Relaxed point defects in GeCuNi6 (Fm-3m)

Each is one defect in a periodic cell, named by the atoms that it adds and removes. Nearby atoms may have rearranged, and its site needn't be the most stable one. Unless it was free, the lattice is the bulk crystal's, which may come from another functional.

One interstitial H atom (Cu8Ge8HNi48, net moment 16.6 μB), relaxed in r2SCAN with the lattice free:
65
Lattice="7.0416 0 -7.0416 -7.0416 -7.0416 0 0 7.0416 -7.0416" pbc="T T T"
Ni -1.746 -1.754 -10.579
Cu 0.011 0.007 -10.576
Ni 1.772 1.764 -10.579
Cu 3.536 3.523 -10.581
Ni -1.746 -3.516 -8.816
Ni -3.478 -1.753 -8.816
Ni 0.011 -1.753 -8.816
Ni -1.746 0.011 -8.815
Ni 1.771 0.007 -8.816
Ni 0.008 1.764 -8.815
Ni 3.534 1.764 -8.816
Ni 1.771 3.497 -8.816
H 1.771 5.289 -8.816
Ni -1.75 -5.274 -7.054
Cu 0.011 -3.513 -7.055
Ni -1.746 -1.752 -7.052
Ni 1.771 -1.753 -7.056
Cu -3.505 0.013 -7.05
Ge 0.011 0.007 -7.055
Cu 3.531 0.007 -7.055
Ni -1.75 1.768 -7.054
Ni 1.77 1.764 -7.052
Cu 0.006 3.523 -7.05
Ge 0.004 -7.027 -7.049
Ge -3.504 -3.52 -7.049
Ni -5.271 -1.753 -7.023
Ni -1.75 -7.033 -5.295
Ni -3.509 -5.274 -5.295
Ni 0.01 -5.274 -5.295
Ni -5.271 -3.516 -5.291
Ni -1.75 -3.514 -5.295
Ni 1.772 -3.516 -5.299
Ni -7.034 -1.754 -5.291
Ni -3.507 -1.752 -5.291
Ni 0.008 -1.752 -5.299
Ni 3.534 -1.754 -5.299
Ni -5.27 0.011 -5.291
Ni -1.75 0.009 -5.295
Ni 1.77 0.011 -5.299
Ni -3.509 1.768 -5.295
Ni 0.009 1.768 -5.295
Ni -1.75 3.527 -5.295
Ni 1.771 -1.753 -3.566
Ge -3.504 -7.027 -3.541
Ni -5.271 -5.27 -3.537
Ni -1.75 -5.274 -3.535
Ge -7.031 -3.513 -3.534
Cu -3.51 -3.513 -3.534
Ge 0.004 -3.52 -3.541
Ni -5.271 -1.753 -3.534
Ni -1.754 -1.752 -3.537
Ge -3.51 0.007 -3.534
Cu 0.006 0.013 -3.539
Ni -1.75 1.768 -3.536
Ni -5.271 -7.002 -1.774
Ni -7.034 -5.27 -1.775
Ni -3.507 -5.27 -1.773
Ni -5.271 -3.513 -1.774
Ni -1.754 -3.516 -1.773
Ni -3.511 -1.753 -1.774
Ni -0.021 -1.753 -1.774
Ni -1.754 0.011 -1.775
Ni -5.27 -5.27 -0.011
Ge -3.51 -3.513 -0.014
Ni -1.754 -1.754 -0.011
